Relaxed structures from a DFT study of the reaction PH3(g) → PH2* + H* (dissociative adsorption) at the two atoms of one dimer (bare Si and bare Si) on clean Si(001)-2×1, strained by −1.5% in its plane

They can include metastable forms and reference structures, such as a clean host or a free molecule. Learned potentials proposed many of the starting structures, and made any amorphous part.

A slab (H35PSi112), relaxed in r2SCAN+rVV10 with the first 64 atoms held:
148
Lattice="15.1441 0 0 0 15.1441 0 0 0 25" pbc="T T F"
H 1.893 0.771 6
H 5.679 0.771 6
H 9.465 0.771 6
H 13.251 0.771 6
H 1.893 3.015 6
H 5.679 3.015 6
H 9.465 3.015 6
H 13.251 3.015 6
H 1.893 4.557 6
H 5.679 4.557 6
H 9.465 4.557 6
H 13.251 4.557 6
H 1.893 6.801 6
H 5.679 6.801 6
H 9.465 6.801 6
H 13.251 6.801 6
H 1.893 8.343 6
H 5.679 8.343 6
H 9.465 8.343 6
H 13.251 8.343 6
H 1.893 10.587 6
H 5.679 10.587 6
H 9.465 10.587 6
H 13.251 10.587 6
H 1.893 12.129 6
H 5.679 12.129 6
H 9.465 12.129 6
H 13.251 12.129 6
H 1.893 14.373 6
H 5.679 14.373 6
H 9.465 14.373 6
H 13.251 14.373 6
Si 1.893 1.893 6.98
Si 5.679 1.893 6.98
Si 9.465 1.893 6.98
Si 13.251 1.893 6.98
Si 1.893 5.679 6.98
Si 5.679 5.679 6.98
Si 9.465 5.679 6.98
Si 13.251 5.679 6.98
Si 1.893 9.465 6.98
Si 5.679 9.465 6.98
Si 9.465 9.465 6.98
Si 13.251 9.465 6.98
Si 1.893 13.251 6.98
Si 5.679 13.251 6.98
Si 9.465 13.251 6.98
Si 13.251 13.251 6.98
Si 0 1.893 8.354
Si 3.786 1.893 8.354
Si 7.572 1.893 8.354
Si 11.358 1.893 8.354
Si 0 5.679 8.354
Si 3.786 5.679 8.354
Si 7.572 5.679 8.354
Si 11.358 5.679 8.354
Si 0 9.465 8.354
Si 3.786 9.465 8.354
Si 7.572 9.465 8.354
Si 11.358 9.465 8.354
Si 0 13.251 8.354
Si 3.786 13.251 8.354
Si 7.572 13.251 8.354
Si 11.358 13.251 8.354
Si 3.85 0 9.725
Si 7.555 0 9.725
Si 11.418 0 9.728
Si 15.124 0 9.727
Si 3.804 3.786 9.726
Si 7.514 3.786 9.727
Si 11.378 3.784 9.724
Si 15.079 3.786 9.727
Si 3.85 7.572 9.723
Si 7.556 7.572 9.724
Si 11.423 7.572 9.723
Si 15.123 7.572 9.726
Si 3.804 11.358 9.725
Si 7.514 11.358 9.727
Si 11.378 11.36 9.724
Si 15.079 11.358 9.727
Si 1.92 0 11.001
Si 9.489 0.001 11.007
Si 1.865 3.786 11.003
Si 9.445 3.786 11.004
Si 1.92 7.572 10.996
Si 9.495 7.572 10.997
Si 1.865 11.357 11.003
Si 9.445 11.358 11.004
Si 5.708 0 11.192
Si 13.277 0 11.197
Si 5.651 3.786 11.191
Si 13.22 3.788 11.198
Si 5.707 7.572 11.188
Si 13.278 7.572 11.196
Si 5.651 11.359 11.191
Si 13.22 11.356 11.198
Si 1.892 1.892 12.348
Si 1.89 5.683 12.346
Si 9.468 5.677 12.336
Si 1.89 9.461 12.346
Si 9.468 9.466 12.337
Si 1.892 13.251 12.348
Si 9.462 1.894 12.352
Si 9.462 13.251 12.351
Si 5.679 1.893 12.61
Si 13.244 1.894 12.617
Si 5.683 5.68 12.607
Si 13.236 5.682 12.619
Si 5.683 9.465 12.606
Si 13.236 9.463 12.618
Si 5.679 13.252 12.611
Si 13.244 13.251 12.618
Si 7.692 5.582 13.847
Si 7.691 9.561 13.848
Si 3.691 1.781 13.889
Si 11.254 1.785 13.899
Si 0.093 2.003 13.89
Si 7.663 2.006 13.894
Si 0.091 5.567 13.889
Si 3.693 5.792 13.882
Si 11.244 5.809 13.898
Si 11.244 9.336 13.898
Si 3.693 9.355 13.881
Si 0.091 9.575 13.888
Si 0.094 13.138 13.89
Si 7.663 13.138 13.893
Si 3.691 13.366 13.89
Si 11.253 13.361 13.899
Si 0.989 -0.001 14.63
Si 8.555 0 14.636
Si 2.799 3.787 14.624
Si 10.36 3.797 14.621
Si 0.98 7.571 14.639
Si 10.359 11.349 14.621
Si 2.799 11.36 14.624
Si 8.414 7.571 14.864
Si 3.204 0.002 15.39
Si 10.768 0.001 15.392
Si 0.586 3.786 15.384
Si 8.142 3.805 15.364
Si 3.208 7.574 15.384
Si 10.768 7.573 15.434
Si 8.142 11.339 15.363
Si 0.585 11.355 15.385
H 5.912 7.573 16.809
P 7.325 7.569 16.881
H 7.587 6.469 17.716
H 7.593 8.665 17.721

A slab (H35PSi112), relaxed in r2SCAN+rVV10 with the first 64 atoms held:
148
Lattice="15.1441 0 0 0 15.1441 0 0 0 25" pbc="T T F"
H 1.893 0.771 6
H 5.679 0.771 6
H 9.465 0.771 6
H 13.251 0.771 6
H 1.893 3.015 6
H 5.679 3.015 6
H 9.465 3.015 6
H 13.251 3.015 6
H 1.893 4.557 6
H 5.679 4.557 6
H 9.465 4.557 6
H 13.251 4.557 6
H 1.893 6.801 6
H 5.679 6.801 6
H 9.465 6.801 6
H 13.251 6.801 6
H 1.893 8.343 6
H 5.679 8.343 6
H 9.465 8.343 6
H 13.251 8.343 6
H 1.893 10.587 6
H 5.679 10.587 6
H 9.465 10.587 6
H 13.251 10.587 6
H 1.893 12.129 6
H 5.679 12.129 6
H 9.465 12.129 6
H 13.251 12.129 6
H 1.893 14.373 6
H 5.679 14.373 6
H 9.465 14.373 6
H 13.251 14.373 6
Si 1.893 1.893 6.98
Si 5.679 1.893 6.98
Si 9.465 1.893 6.98
Si 13.251 1.893 6.98
Si 1.893 5.679 6.98
Si 5.679 5.679 6.98
Si 9.465 5.679 6.98
Si 13.251 5.679 6.98
Si 1.893 9.465 6.98
Si 5.679 9.465 6.98
Si 9.465 9.465 6.98
Si 13.251 9.465 6.98
Si 1.893 13.251 6.98
Si 5.679 13.251 6.98
Si 9.465 13.251 6.98
Si 13.251 13.251 6.98
Si 0 1.893 8.354
Si 3.786 1.893 8.354
Si 7.572 1.893 8.354
Si 11.358 1.893 8.354
Si 0 5.679 8.354
Si 3.786 5.679 8.354
Si 7.572 5.679 8.354
Si 11.358 5.679 8.354
Si 0 9.465 8.354
Si 3.786 9.465 8.354
Si 7.572 9.465 8.354
Si 11.358 9.465 8.354
Si 0 13.251 8.354
Si 3.786 13.251 8.354
Si 7.572 13.251 8.354
Si 11.358 13.251 8.354
Si 3.846 0 9.728
Si 7.552 0 9.726
Si 11.422 0 9.725
Si 15.127 0 9.725
Si 3.806 3.784 9.724
Si 7.507 3.787 9.727
Si 11.376 3.786 9.726
Si 15.086 3.786 9.727
Si 3.851 7.572 9.723
Si 7.552 7.572 9.725
Si 11.422 7.572 9.723
Si 15.128 7.572 9.724
Si 3.806 11.36 9.724
Si 7.507 11.358 9.727
Si 11.376 11.358 9.726
Si 15.086 11.358 9.727
Si 1.917 0 11.008
Si 9.492 0 10.999
Si 1.873 3.786 11.005
Si 9.437 3.786 11.002
Si 1.923 7.572 10.997
Si 9.492 7.572 10.996
Si 1.873 11.358 11.005
Si 9.437 11.357 11.003
Si 5.705 0 11.196
Si 13.28 0 11.193
Si 5.648 3.789 11.197
Si 13.224 3.785 11.192
Si 5.707 7.572 11.195
Si 13.279 7.572 11.189
Si 5.648 11.356 11.197
Si 13.223 11.359 11.192
Si 9.462 1.892 12.347
Si 1.897 5.679 12.337
Si 9.463 5.682 12.345
Si 1.896 9.466 12.338
Si 9.462 9.461 12.346
Si 9.462 13.252 12.347
Si 1.889 1.894 12.352
Si 1.889 13.25 12.351
Si 5.672 1.894 12.615
Si 13.25 1.893 12.612
Si 5.665 5.682 12.617
Si 13.256 5.68 12.608
Si 5.664 9.463 12.617
Si 13.256 9.465 12.608
Si 5.672 13.251 12.616
Si 13.25 13.252 12.613
Si 0.121 5.583 13.848
Si 0.12 9.56 13.849
Si 3.683 1.785 13.897
Si 11.26 1.778 13.888
Si 0.091 2.006 13.895
Si 7.664 2.004 13.89
Si 7.664 5.567 13.888
Si 3.675 5.812 13.898
Si 11.265 5.791 13.882
Si 3.674 9.336 13.898
Si 11.265 9.354 13.882
Si 7.662 9.574 13.888
Si 0.091 13.138 13.895
Si 7.665 13.139 13.889
Si 3.682 13.361 13.897
Si 11.26 13.367 13.889
Si 0.985 -0.001 14.635
Si 8.557 -0.001 14.631
Si 2.792 3.799 14.619
Si 10.369 3.786 14.621
Si 8.551 7.571 14.639
Si 2.791 11.349 14.62
Si 10.369 11.36 14.621
Si 0.846 7.571 14.865
Si 3.199 0.001 15.39
Si 10.773 0.001 15.392
Si 0.576 3.806 15.363
Si 8.157 3.787 15.384
Si 3.201 7.574 15.436
Si 10.778 7.573 15.383
Si 0.574 11.338 15.363
Si 8.157 11.356 15.384
H 13.493 7.567 16.815
P 14.906 7.567 16.884
H 0.029 6.468 17.72
H 0.03 8.664 17.723
